Relaxed structures from a DFT study of these cases:
- tricarbonyl(cycloheptatriene)molybdenum adsorbed on a full inhibitor layer of bis(dimethylamino)dimethylsilane (bound by SiMe2(NMe2)2 + H* → SiC4H12N* + C2H7N; 2.1 per nm²) on amorphous SiO2 with 4.1 OH per nm²
- the reaction [C4H12NSi]* + Mo(cht)(CO)3 → [C4H12NSi]Mo(cht)(CO)2* + CO (Mo(cht)(CO)3 = tricarbonyl(cycloheptatriene)molybdenum) at a full inhibitor layer of bis(dimethylamino)dimethylsilane (bound by SiMe2(NMe2)2 + H* → SiC4H12N* + C2H7N; 2.1 per nm²) on amorphous SiO2 with 4.1 OH per nm²
- the reaction O-H* + Mo(cht)(CO)3 → O-Mo(CO)3(cht·H)* (Mo(cht)(CO)3 = tricarbonyl(cycloheptatriene)molybdenum) at a full inhibitor layer of bis(dimethylamino)dimethylsilane (bound by SiMe2(NMe2)2 + H* → SiC4H12N* + C2H7N; 2.1 per nm²) on amorphous SiO2 with 4.1 OH per nm²
- the reaction Mo(cht)(CO)3 → Mo(cht)(CO)2* + CO (Mo(cht)(CO)3 = tricarbonyl(cycloheptatriene)molybdenum) at a full inhibitor layer of bis(dimethylamino)dimethylsilane (bound by SiMe2(NMe2)2 + H* → SiC4H12N* + C2H7N; 2.1 per nm²) on amorphous SiO2 with 4.1 OH per nm²
- tricarbonyl(cycloheptatriene)molybdenum adsorbed on a full inhibitor layer of bis(dimethylamino)dimethylsilane (bound by SiMe2(NMe2)2 + H* → SiC4H12N* + C2H7N; 2.1 per nm²), less one molecule per cell, on amorphous SiO2 with 4.1 OH per nm²
- the reaction O-H* + Mo(cht)(CO)3 → O-Mo(CO)3(cht·H)* (Mo(cht)(CO)3 = tricarbonyl(cycloheptatriene)molybdenum) at a full inhibitor layer of bis(dimethylamino)dimethylsilane (bound by SiMe2(NMe2)2 + H* → SiC4H12N* + C2H7N; 2.1 per nm²), less one molecule per cell, on amorphous SiO2 with 4.1 OH per nm²
- the reaction Mo(cht)(CO)3 → Mo(cht)(CO)2* + CO (Mo(cht)(CO)3 = tricarbonyl(cycloheptatriene)molybdenum) at a full inhibitor layer of bis(dimethylamino)dimethylsilane (bound by SiMe2(NMe2)2 + H* → SiC4H12N* + C2H7N; 2.1 per nm²), less one molecule per cell, on amorphous SiO2 with 4.1 OH per nm²
- the reaction [C4H12NSi]* + Mo(cht)(CO)3 → [C4H12NSi]Mo(cht)(CO)2* + CO (Mo(cht)(CO)3 = tricarbonyl(cycloheptatriene)molybdenum) at a full inhibitor layer of bis(dimethylamino)dimethylsilane (bound by SiMe2(NMe2)2 + H* → SiC4H12N* + C2H7N; 2.1 per nm²), less one molecule per cell, on amorphous SiO2 with 4.1 OH per nm²

They can include metastable forms and reference structures, such as a clean host or a free molecule. Learned potentials proposed many of the starting structures, and made any amorphous part.

A slab (C22H53MoN3O63Si32), relaxed in r2SCAN+rVV10 with the first 34 atoms held:
174
Lattice="12.0481 0 0 -0.1842 12.0409 0 0 0 30" pbc="T T F"
H 6.495 8.504 6
H 1.397 2.37 6.221
H 5.891 4.253 6.189
H 11.44 11.547 6.236
O 0.269 11.591 6.618
O 0.771 2.226 6.933
O 8.161 3.645 7.092
H 10.633 4.226 7.212
Si 6.606 3.958 7.436
Si 6.571 8.685 7.449
Si 0.771 0.764 7.654
O 7.192 10.182 7.744
H 2.94 4.14 7.884
Si 9.444 3.98 8.027
O 5.941 2.668 8.148
O 7.549 7.546 8.092
O 5.076 8.57 8.086
O 2.237 0.405 8.21
O 6.488 5.182 8.481
O 9.145 0.083 8.704
O 11.695 0.874 8.784
O 9.067 5.368 8.81
O 3.884 10.753 8.875
O 9.703 2.679 8.951
Si 7.654 6.183 8.968
Si 7.948 10.878 9.001
Si 3.326 0.06 9.346
Si 10.2 1.178 9.301
Si 4.285 9.267 9.312
O 8.806 9.659 9.647
O 2.968 8.441 9.835
O 6.863 11.426 10.101
O 5.329 9.28 10.562
O 2.308 11.819 10.685
Si 3.007 4.296 9.336
O 3.005 5.892 9.474
O 4.472 1.163 9.66
Si 5.365 2.515 9.668
O 4.378 3.743 9.99
O 1.796 3.61 10.173
O 7.305 6.466 10.514
Si 2.847 7.026 10.582
O 6.533 2.621 10.804
O 10.351 1.097 10.903
Si 9.19 9.474 11.214
O 1.413 6.808 11.305
O 10.673 10.02 11.446
O 11.729 3.254 11.589
O 4.137 7.035 11.582
Si 1.294 3.322 11.691
O 9.013 7.965 11.737
Si 7.1 11.492 11.702
O 9.046 3.158 11.814
Si 4.983 8.395 11.916
O 7.986 0.848 12.012
Si 10.456 2.335 11.957
Si 7.61 2.416 12.004
Si 7.68 7.065 11.959
Si 2.005 0.305 12.13
O 8.146 10.336 12.11
O 1.987 1.939 12.228
O 0.307 11.859 12.318
O 6.412 7.939 12.525
O 1.663 4.59 12.667
Si 11.448 10.604 12.735
O 5.846 11.372 12.72
Si 1.133 6.135 12.761
O 4.003 9.258 12.866
O 8.012 5.906 13.01
O 0.352 9.381 13.191
O 11.652 6.199 13.305
O 2.733 11.615 13.259
O 10.743 1.766 13.435
H 4.884 5.59 13.399
O 7.065 2.69 13.506
O 1.901 7.164 13.78
O 10.377 11.169 13.828
Si 3.354 10.278 13.946
H 5.185 3.954 13.979
C 4.79 4.929 14.264
Si 1.124 8.514 14.32
H 7.87 10.191 14.269
Si 5.924 11.301 14.369
Si 10.288 0.619 14.474
H 3.72 4.827 14.461
Si 8.49 5.748 14.556
O 8.719 0.884 14.756
O 9.184 4.308 14.761
O 7.102 10.299 14.842
Si 7.392 1.811 14.863
Si 11.238 6.584 14.86
O 9.644 6.859 14.885
O 2.281 9.488 14.875
O 4.535 10.721 14.94
O 6.186 0.739 15.006
O -0.035 7.97 15.309
H 8.792 3.779 15.482
O 7.224 6 15.52
Si 5.625 5.665 15.738
O 11.755 5.433 15.83
H 5.299 8.095 15.773
O 11.103 0.712 15.853
H 3.754 7.258 15.921
H 1.702 0.766 16.182
O 7.512 2.752 16.155
H 4.205 3.136 16.213
C 4.796 7.246 16.246
H 10.143 9.597 16.28
H 1.66 3.372 16.358
H 6.783 3.417 16.461
H 2.642 11.489 16.561
H 0.127 2.626 16.756
H 8.879 10.706 16.842
C 1.76 12.033 16.912
N 5.667 4.434 17.007
H 6.514 10.547 17.033
C 0.881 3.321 17.124
C 9.881 10.321 17.054
N 0.646 11.114 17.065
C 4.53 3.527 17.177
Si 11.085 11.733 17.158
H 2.379 6.104 17.315
H 4.821 7.418 17.323
Si 0.186 5.017 17.359
H 1.875 9.481 17.515
H 10.085 3.289 17.611
H 8.988 4.677 17.621
H 3.678 4.017 17.664
H 4.833 2.681 17.802
H 2.222 0.49 17.857
C 1.492 6.206 17.944
H 1.174 7.246 17.883
H 0.168 9.27 17.938
C 0.989 9.989 17.914
C 6.054 10.132 17.919
H 1.324 2.91 18.033
H 7.634 8.736 17.963
H 9.827 9.802 18.015
H 4.739 11.804 17.982
C 9.779 4.163 18.188
H 6.958 5.627 18.172
C 6.152 4.904 18.311
N 10.907 5.042 18.443
C 4.923 10.838 18.442
C 6.733 9.043 18.484
H 9.779 6.844 18.556
C 10.928 0.678 18.694
H 9.901 1.051 18.703
H 11.594 1.533 18.81
H 6.542 4.063 18.891
H 5.351 5.385 18.887
H 1.787 5.994 18.975
H 1.218 10.284 18.952
H 9.339 3.805 19.124
C 10.501 6.246 19.141
H 3.574 8.428 19.314
H 11.359 6.88 19.364
O 7.48 1.615 19.526
C 4.161 10.495 19.542
H 11.046 0.038 19.573
C 6.452 8.375 19.721
C 7.195 0.516 19.752
H 3.446 11.232 19.887
H 10.021 5.99 20.093
H 7.261 7.758 20.102
C 4.018 9.089 20.071
Mo 6.532 10.69 20.141
C 5.355 8.565 20.538
C 8.392 10.488 20.757
H 3.333 9.102 20.919
O 9.496 10.386 21.086
H 5.393 8.098 21.515
C 5.956 11.24 21.962
O 5.573 11.529 23.008

A slab (C22H53MoN3O63Si32), relaxed in r2SCAN+rVV10 with the first 34 atoms held:
174
Lattice="12.0481 0 0 -0.1842 12.0409 0 0 0 30" pbc="T T F"
H 6.495 8.504 6
H 1.397 2.37 6.221
H 5.891 4.253 6.189
H 11.44 11.547 6.236
O 0.269 11.591 6.618
O 0.771 2.226 6.933
O 8.161 3.645 7.092
H 10.633 4.226 7.212
Si 6.606 3.958 7.436
Si 6.571 8.685 7.449
Si 0.771 0.764 7.654
O 7.192 10.182 7.744
H 2.94 4.14 7.884
Si 9.444 3.98 8.027
O 5.941 2.668 8.148
O 7.549 7.546 8.092
O 5.076 8.57 8.086
O 2.237 0.405 8.21
O 6.488 5.182 8.481
O 9.145 0.083 8.704
O 11.695 0.874 8.784
O 9.067 5.368 8.81
O 3.884 10.753 8.875
O 9.703 2.679 8.951
Si 7.654 6.183 8.968
Si 7.948 10.878 9.001
Si 3.326 0.06 9.346
Si 10.2 1.178 9.301
Si 4.285 9.267 9.312
O 8.806 9.659 9.647
O 2.968 8.441 9.835
O 6.863 11.426 10.101
O 5.329 9.28 10.562
O 2.308 11.819 10.685
Si 3.003 4.295 9.334
O 3.005 5.892 9.466
O 4.472 1.163 9.661
Si 5.361 2.517 9.665
O 4.373 3.743 9.989
O 1.793 3.606 10.169
O 7.312 6.463 10.518
Si 2.851 7.023 10.577
O 6.534 2.635 10.791
O 10.342 1.095 10.904
Si 9.193 9.476 11.214
O 1.417 6.803 11.297
O 10.678 10.016 11.454
O 11.73 3.25 11.588
O 4.143 7.03 11.574
Si 1.295 3.317 11.689
O 9.013 7.968 11.741
Si 7.098 11.49 11.704
O 9.044 3.161 11.808
Si 4.985 8.392 11.913
O 7.953 0.861 12.027
Si 10.452 2.337 11.955
Si 7.6 2.434 11.998
Si 7.682 7.065 11.964
Si 2.004 0.299 12.131
O 8.161 10.35 12.108
O 1.987 1.933 12.228
O 0.305 11.855 12.328
O 6.414 7.941 12.525
O 1.673 4.585 12.662
Si 11.44 10.606 12.748
O 5.85 11.331 12.722
Si 1.142 6.13 12.753
O 4.002 9.246 12.866
O 8.007 5.912 13.025
O 0.336 9.385 13.224
O 11.661 6.191 13.295
O 2.734 11.603 13.255
O 10.736 1.77 13.435
O 7.045 2.746 13.491
H 4.805 5.814 13.586
O 1.907 7.162 13.768
O 10.36 11.181 13.832
Si 3.358 10.268 13.944
H 5.091 4.15 14.079
Si 1.128 8.503 14.327
C 4.731 5.121 14.426
H 7.896 10.232 14.365
Si 5.925 11.301 14.373
Si 10.256 0.631 14.47
Si 8.508 5.731 14.56
O 8.687 0.915 14.736
O 9.196 4.279 14.732
H 3.668 5.03 14.665
Si 7.359 1.845 14.834
O 6.149 0.773 14.935
Si 11.258 6.558 14.856
O 9.667 6.835 14.887
O 2.294 9.472 14.876
O 7.101 10.332 14.901
O 4.535 10.717 14.941
O -0.015 7.937 15.323
H 8.844 3.773 15.484
O 7.278 5.966 15.567
O 11.772 5.386 15.806
H 1.594 0.719 15.918
O 11.041 0.723 15.867
Si 5.68 5.744 15.882
H 5.488 8.179 15.922
O 7.464 2.746 16.158
H 4.18 3.228 16.274
H 1.697 3.33 16.341
H 10.111 9.595 16.283
H 2.589 11.513 16.337
H 6.753 3.437 16.473
C 5.06 7.371 16.523
H 3.973 7.46 16.471
C 1.894 0.015 16.694
H 0.171 2.591 16.771
H 8.847 10.684 16.875
N 0.632 11.118 16.971
H 5.42 0.271 17.128
C 0.929 3.293 17.118
N 5.698 4.449 17.088
C 9.859 10.313 17.067
Si 11.073 11.72 17.141
C 4.528 3.578 17.246
H 2.384 6.115 17.205
Si 0.229 4.987 17.332
H 1.87 9.492 17.446
H 2.198 0.591 17.58
H 10.138 3.264 17.589
H 9.04 4.652 17.59
H 5.362 7.549 17.558
H 4.805 2.704 17.845
H 3.701 4.08 17.759
H 1.182 7.236 17.825
C 1.526 6.202 17.876
C 1.049 10.07 17.886
H 1.382 2.901 18.03
H 9.823 9.776 18.018
H 3.797 10.66 18.011
C 5.631 11.736 17.954
H 7.421 1.066 18.052
H 0.224 9.38 18.074
C 9.828 4.139 18.162
H 7.059 5.53 18.287
C 6.238 4.821 18.402
N 10.955 5.013 18.425
C 4.796 10.673 18.429
C 7.013 0.171 18.512
H 9.833 6.82 18.527
C 11.004 0.654 18.707
H 10.036 1.161 18.704
H 11.775 1.41 18.859
H 6.619 3.935 18.917
H 1.873 5.998 18.891
H 1.397 10.463 18.856
H 5.468 5.273 19.039
H 7.037 8.974 19.031
H 9.377 3.788 19.099
C 10.547 6.221 19.118
H 11.41 6.847 19.346
C 5.078 9.78 19.443
H 10.842 12.025 19.57
C 7.49 11.743 19.696
H 4.263 9.144 19.771
O 2.666 1.507 19.945
C 6.475 9.406 19.871
C 3.666 0.929 20.032
H 8.406 0.385 20.114
H 10.059 5.968 20.066
Mo 5.417 0.063 20.239
C 7.189 10.613 20.428
H 6.416 8.643 20.647
C 5.917 1.806 21.005
O 6.167 2.855 21.421
H 7.689 10.503 21.383
C 4.664 11.444 22.024
O 4.351 11.009 23.042

A slab (C22H53MoN3O63Si32), relaxed in r2SCAN+rVV10 with the first 34 atoms held:
174
Lattice="12.0481 0 0 -0.1842 12.0409 0 0 0 30" pbc="T T F"
H 6.495 8.504 6
H 1.397 2.37 6.221
H 5.891 4.253 6.189
H 11.44 11.547 6.236
O 0.269 11.591 6.618
O 0.771 2.226 6.933
O 8.161 3.645 7.092
H 10.633 4.226 7.212
Si 6.606 3.958 7.436
Si 6.571 8.685 7.449
Si 0.771 0.764 7.654
O 7.192 10.182 7.744
H 2.94 4.14 7.884
Si 9.444 3.98 8.027
O 5.941 2.668 8.148
O 7.549 7.546 8.092
O 5.076 8.57 8.086
O 2.237 0.405 8.21
O 6.488 5.182 8.481
O 9.145 0.083 8.704
O 11.695 0.874 8.784
O 9.067 5.368 8.81
O 3.884 10.753 8.875
O 9.703 2.679 8.951
Si 7.654 6.183 8.968
Si 7.948 10.878 9.001
Si 3.326 0.06 9.346
Si 10.2 1.178 9.301
Si 4.285 9.267 9.312
O 8.806 9.659 9.647
O 2.968 8.441 9.835
O 6.863 11.426 10.101
O 5.329 9.28 10.562
O 2.308 11.819 10.685
Si 3.008 4.298 9.335
O 3.017 5.894 9.467
O 4.472 1.161 9.66
Si 5.362 2.514 9.662
O 4.377 3.741 9.992
O 1.797 3.613 10.171
O 7.312 6.462 10.518
Si 2.856 7.023 10.58
O 6.545 2.623 10.776
O 10.346 1.1 10.905
Si 9.193 9.475 11.214
O 1.42 6.798 11.296
O 10.674 10.025 11.46
O 11.735 3.26 11.589
O 4.142 7.029 11.585
Si 1.301 3.322 11.69
O 9.015 7.967 11.737
Si 7.1 11.49 11.702
O 9.045 3.164 11.805
Si 4.984 8.394 11.915
O 7.96 0.858 12.037
Si 10.456 2.345 11.952
Si 7.604 2.432 11.988
Si 7.678 7.071 11.964
Si 2.004 0.301 12.132
O 8.156 10.345 12.108
O 1.987 1.935 12.226
O 0.306 11.856 12.339
O 6.417 7.956 12.522
O 1.688 4.586 12.667
O 5.848 11.332 12.715
Si 1.153 6.132 12.756
Si 11.426 10.617 12.76
O 3.998 9.255 12.86
O 7.995 5.926 13.035
O 0.308 9.39 13.249
O 11.675 6.183 13.307
O 2.739 11.614 13.256
O 10.737 1.787 13.436
O 7.027 2.754 13.466
O 1.915 7.176 13.762
O 10.336 11.207 13.828
Si 3.361 10.275 13.942
H 5.105 4.698 14.3
Si 1.128 8.509 14.334
H 7.876 10.195 14.309
Si 5.929 11.303 14.365
Si 10.253 0.657 14.478
Si 8.492 5.782 14.575
O 8.697 0.987 14.782
Si 7.337 1.872 14.819
O 9.135 4.317 14.785
O 6.154 0.772 14.928
H 4.411 3.203 14.941
Si 11.261 6.561 14.862
O 9.676 6.868 14.863
O 2.292 9.485 14.872
O 7.123 10.353 14.889
O 4.541 10.721 14.938
C 4.551 4.272 15.138
H 4.389 7.241 15.124
H 3.561 4.742 15.178
O 0.006 7.924 15.341
H 8.723 3.82 15.515
O 7.274 6.083 15.566
O 11.724 5.382 15.825
O 11.067 0.726 15.86
H 1.669 0.677 15.969
H 5.448 8.359 15.985
O 7.338 2.818 16.122
C 4.87 7.436 16.086
H 1.735 3.359 16.21
H 6.553 3.495 16.231
H 10.076 9.616 16.321
N 5.298 4.457 16.393
H 2.619 11.439 16.422
Si 6.005 6.063 16.593
H 0.234 2.575 16.66
C 1.737 11.997 16.748
H 4.083 7.619 16.822
H 8.839 10.747 16.885
C 0.99 3.28 17.007
N 0.631 11.077 16.969
H 5.305 0.152 17.133
H 2.302 6.234 17.12
C 9.839 10.355 17.091
Si 11.09 11.729 17.141
H 4.436 2.778 17.322
Si 0.245 4.94 17.316
H 10.109 3.264 17.43
C 4.594 3.843 17.526
H 1.839 9.433 17.455
H 9.062 4.681 17.605
H 2.198 0.516 17.654
H 3.613 4.295 17.704
H 7.315 1.122 17.849
H 1.477 2.867 17.891
C 1.508 6.187 17.87
C 1.003 10.005 17.876
H 1.089 7.189 17.956
H 0.168 9.316 18.013
C 5.564 11.754 18.018
C 9.838 4.08 18.103
H 9.787 9.837 18.053
C 6.584 6.242 18.343
H 3.756 10.672 18.325
C 6.955 0.289 18.446
H 5.19 3.926 18.433
N 11 4.878 18.443
H 7.266 7.094 18.402
C 11.08 0.693 18.695
H 10.141 1.249 18.69
H 7.117 5.364 18.711
C 4.775 10.76 18.685
H 11.888 1.414 18.829
H 1.961 5.914 18.826
H 9.971 6.705 18.82
H 1.314 10.374 18.869
H 9.386 3.642 19.003
H 5.75 6.434 19.023
C 10.656 5.991 19.307
H 7.089 9.223 19.444
H 11.074 0.037 19.57
H 11.55 6.532 19.616
C 7.674 0.021 19.659
C 5.122 10.032 19.804
H 8.402 0.774 19.937
O 2.668 1.805 19.873
C 3.674 1.241 19.991
Mo 5.443 0.422 20.24
H 10.157 5.626 20.211
C 6.545 9.762 20.23
H 4.339 9.441 20.265
C 7.244 11.054 20.57
C 5.953 2.265 20.684
O 6.217 3.372 20.896
H 6.536 9.12 21.11
H 7.785 11.102 21.507
C 4.979 0.051 22.134
O 4.551 11.826 23.227

A slab (C12H45N3O60Si32), relaxed in r2SCAN+rVV10 with the first 34 atoms held:
152
Lattice="12.0481 0 0 -0.1842 12.0409 0 0 0 27.5" pbc="T T F"
H 6.495 8.504 6
H 1.397 2.37 6.221
H 5.891 4.253 6.189
H 11.44 11.547 6.235
O 0.269 11.591 6.618
O 0.771 2.226 6.933
O 8.161 3.645 7.092
H 10.633 4.226 7.212
Si 6.606 3.958 7.436
Si 6.571 8.685 7.449
Si 0.771 0.764 7.654
O 7.192 10.182 7.743
H 2.94 4.14 7.884
Si 9.444 3.98 8.027
O 5.941 2.668 8.148
O 7.549 7.546 8.092
O 5.076 8.57 8.086
O 2.237 0.405 8.21
O 6.488 5.182 8.481
O 9.145 0.083 8.704
O 11.695 0.874 8.784
O 9.067 5.368 8.81
O 3.884 10.753 8.875
O 9.703 2.679 8.951
Si 7.654 6.183 8.968
Si 7.948 10.878 9
Si 3.326 0.06 9.347
Si 10.2 1.178 9.301
Si 4.285 9.267 9.312
O 8.806 9.659 9.647
O 2.968 8.441 9.835
O 6.863 11.426 10.101
O 5.329 9.28 10.562
O 2.308 11.819 10.685
Si 3.006 4.294 9.335
O 3.011 5.89 9.467
O 4.473 1.162 9.661
Si 5.364 2.515 9.667
O 4.376 3.741 9.991
O 1.794 3.607 10.169
O 7.308 6.464 10.517
Si 2.853 7.023 10.575
O 6.535 2.628 10.797
O 10.348 1.097 10.904
Si 9.191 9.473 11.213
O 1.418 6.803 11.293
O 10.677 10.014 11.443
O 11.73 3.253 11.593
O 4.142 7.034 11.576
Si 1.296 3.317 11.688
O 9.014 7.965 11.738
Si 7.097 11.487 11.706
O 9.045 3.156 11.817
Si 4.984 8.396 11.915
O 7.97 0.852 12.018
Si 10.455 2.334 11.958
Si 7.605 2.421 12.002
Si 7.681 7.065 11.961
Si 2.005 0.3 12.131
O 8.153 10.34 12.109
O 1.986 1.934 12.228
O 0.308 11.85 12.323
O 6.414 7.941 12.525
O 1.676 4.585 12.661
Si 1.146 6.13 12.749
Si 11.443 10.599 12.736
O 5.854 11.349 12.735
O 4.001 9.251 12.868
O 8.01 5.909 13.019
O 0.337 9.374 13.207
O 11.663 6.19 13.289
O 2.736 11.61 13.256
O 10.746 1.762 13.436
O 7.048 2.713 13.498
H 4.896 5.762 13.464
O 1.912 7.162 13.765
O 10.363 11.17 13.819
Si 3.357 10.275 13.948
H 5.135 4.107 14.007
C 4.776 5.091 14.314
Si 1.13 8.503 14.318
H 7.868 10.189 14.324
Si 5.924 11.298 14.39
Si 10.27 0.617 14.467
H 3.703 5.022 14.509
Si 8.512 5.732 14.554
O 8.705 0.904 14.744
O 9.206 4.287 14.738
Si 7.372 1.824 14.848
Si 11.26 6.559 14.848
O 9.67 6.838 14.881
O 2.281 9.484 14.874
O 7.098 10.31 14.89
O 4.53 10.719 14.947
O 6.168 0.754 14.985
O -0.012 7.937 15.315
H 8.816 3.763 15.462
O 7.274 5.967 15.553
O 11.778 5.387 15.798
Si 5.664 5.737 15.798
H 5.427 8.163 15.774
O 11.07 0.688 15.858
H 1.636 0.737 16.127
O 7.495 2.76 16.147
H 4.146 3.254 16.133
H 10.168 9.546 16.189
H 3.915 7.427 16.302
H 6.769 3.429 16.434
C 5.001 7.364 16.388
H 1.633 3.266 16.453
H 2.597 11.497 16.555
H 0.063 2.597 16.833
H 8.855 10.586 16.754
C 1.896 0.003 16.89
N 5.642 4.453 17.013
C 9.868 10.239 16.976
C 4.488 3.558 17.122
N 0.611 11.119 17.096
Si 11.031 11.678 17.138
C 0.83 3.282 17.194
H 2.402 6.041 17.215
Si 0.196 5.01 17.34
H 5.274 7.578 17.423
H 1.852 9.492 17.536
H 9.004 4.716 17.601
H 4.776 2.654 17.667
H 10.079 3.317 17.714
H 3.652 4.023 17.657
H 2.177 0.547 17.806
H 1.238 7.231 17.768
C 1.535 6.187 17.864
H 9.811 9.679 17.913
H 0.168 9.3 18.041
C 0.988 10.016 17.959
H 1.23 2.897 18.134
C 9.779 4.237 18.216
C 6.133 4.83 18.341
H 6.954 5.542 18.251
N 10.917 5.114 18.425
H 9.807 6.93 18.371
H 9.737 0.938 18.637
C 10.772 0.589 18.679
H 11.412 1.456 18.845
H 6.506 3.947 18.868
H 5.341 5.285 18.949
H 1.855 6.011 18.894
C 10.514 6.378 19.012
H 1.265 10.343 18.975
H 9.319 3.962 19.173
H 11.38 7.016 19.191
H 10.678 11.978 19.553
H 10.02 6.208 19.976

A slab (C22H53MoN3O63Si32), relaxed in r2SCAN+rVV10 with the first 34 atoms held:
174
Lattice="12.0481 0 0 -0.1842 12.0409 0 0 0 30" pbc="T T F"
H 6.495 8.504 6
H 1.397 2.37 6.221
H 5.891 4.253 6.189
H 11.44 11.547 6.235
O 0.269 11.591 6.618
O 0.771 2.226 6.933
O 8.161 3.645 7.092
H 10.633 4.226 7.212
Si 6.606 3.958 7.436
Si 6.571 8.685 7.449
Si 0.771 0.764 7.654
O 7.192 10.182 7.744
H 2.94 4.14 7.884
Si 9.444 3.98 8.027
O 5.941 2.668 8.148
O 7.549 7.546 8.092
O 5.076 8.57 8.086
O 2.237 0.405 8.21
O 6.488 5.182 8.481
O 9.145 0.083 8.704
O 11.695 0.874 8.784
O 9.067 5.368 8.81
O 3.884 10.753 8.875
O 9.703 2.679 8.951
Si 7.654 6.183 8.968
Si 7.948 10.878 9.001
Si 3.326 0.06 9.346
Si 10.2 1.178 9.301
Si 4.285 9.267 9.312
O 8.806 9.659 9.647
O 2.968 8.441 9.835
O 6.863 11.426 10.101
O 5.329 9.28 10.562
O 2.308 11.819 10.685
Si 3.004 4.319 9.329
O 3.015 5.909 9.516
O 4.472 1.163 9.666
Si 5.354 2.522 9.66
O 4.359 3.741 9.988
O 1.766 3.643 10.127
O 7.298 6.483 10.507
Si 2.844 7.046 10.619
O 6.532 2.672 10.774
O 10.358 1.101 10.9
Si 9.24 9.476 11.188
O 1.408 6.821 11.356
O 10.74 10.005 11.36
O 11.748 3.296 11.594
O 4.119 7.082 11.638
O 9.071 3.187 11.71
Si 1.314 3.358 11.655
O 9.046 7.967 11.714
Si 7.134 11.466 11.753
Si 10.468 2.367 11.916
Si 7.631 2.467 11.944
Si 7.705 7.083 11.941
Si 4.999 8.431 11.945
O 7.921 0.887 12.009
Si 1.99 0.35 12.093
O 8.259 10.376 12.08
O 2.015 1.977 12.163
O 0.285 11.933 12.274
O 6.437 7.946 12.529
O 1.756 4.599 12.639
Si 11.467 10.636 12.651
Si 1.205 6.127 12.82
O 4.049 9.324 12.906
O 8.063 5.89 12.953
O 6.067 11.209 12.961
O 0.423 9.44 13.083
H 5.241 5.197 13.242
O 2.712 11.675 13.214
O 10.71 1.799 13.397
O 7.185 2.853 13.451
O 11.791 6.037 13.524
O 10.374 11.177 13.732
O 1.949 7.223 13.793
Si 3.357 10.376 13.933
H 5.003 3.761 14.237
C 4.881 4.844 14.211
H 3.812 5.065 14.244
Si 1.152 8.593 14.249
Si 10.283 0.61 14.4
H 1.254 2.471 14.411
Si 8.599 5.725 14.472
Si 5.94 11.399 14.628
O 9.387 4.336 14.739
O 8.732 0.94 14.759
Si 7.424 1.914 14.774
O 9.699 6.884 14.781
O 2.262 9.587 14.849
O 6.125 0.975 14.863
Si 11.283 6.657 14.966
O 4.422 10.937 14.966
H 4.068 7.516 15.238
O -0.052 8.111 15.214
C 1.164 2.99 15.371
H 0.19 3.48 15.402
H 1.93 3.775 15.389
H 8.931 3.802 15.417
H 2.56 0.631 15.502
O 7.347 5.907 15.465
Si 5.721 5.723 15.61
H 5.661 8.207 15.568
O 11.183 0.61 15.719
O 6.857 10.653 15.685
C 4.968 7.408 15.848
H 8.124 8.771 15.853
H 9.919 10.178 16.041
O 7.578 2.87 16.075
H 3.42 1.979 16.236
O 11.696 5.776 16.26
C 2.568 1.305 16.367
H 6.787 3.381 16.397
N 1.331 2.07 16.488
H 3.599 4.193 16.547
H 2.312 7.187 16.807
H 9.195 7.804 16.831
C 8.594 8.718 16.836
H 4.673 7.577 16.886
Si 11.944 1.29 17.019
N 5.59 4.695 17.028
C 9.511 9.915 17.016
H 9.386 0.04 17.157
H 10.777 3.457 17.222
H 2.749 0.712 17.264
C 4.206 4.43 17.42
H 1.273 8.478 17.384
H 9.683 2.13 17.579
C 1.622 7.472 17.605
H 6.915 7.641 17.621
H 10.37 9.616 17.628
O 3.49 9.853 17.605
C 4.596 10.147 17.551
C 8.945 11.154 17.65
C 6.141 0.679 17.69
C 10.704 2.49 17.725
Si 0.258 6.226 17.747
H 0.684 11.155 17.679
C 7.531 8.505 17.84
Mo 6.475 10.809 17.841
O 5.755 1.748 17.877
H 3.757 5.301 17.92
H 7.406 5.26 17.92
H 1.33 3.952 17.966
H 4.153 3.583 18.106
H 9.688 5.37 18.091
C 6.382 5.03 18.207
C 0.188 11.978 18.202
H 2.204 7.512 18.529
C 0.917 4.722 18.622
N 10.988 6.93 18.622
H 11.364 11.573 18.718
H 10.855 2.656 18.793
H 5.967 5.891 18.757
H 6.397 4.177 18.894
C 9.871 6.054 18.924
C 8.505 11.277 18.948
H 1.062 0.314 18.961
H 8.962 6.641 19.084
C 7.363 8.999 19.114
H 0.146 4.249 19.231
H 1.706 5.049 19.305
H 8.701 0.216 19.418
H -0.026 8.584 19.404
C 5.473 11.262 19.461
C 7.785 10.262 19.644
C 11.212 7.905 19.673
H 10.037 5.445 19.829
H 6.662 8.47 19.753
H 10.308 8.507 19.824
O 4.819 11.589 20.355
H 11.46 7.441 20.641
H 7.516 10.464 20.673
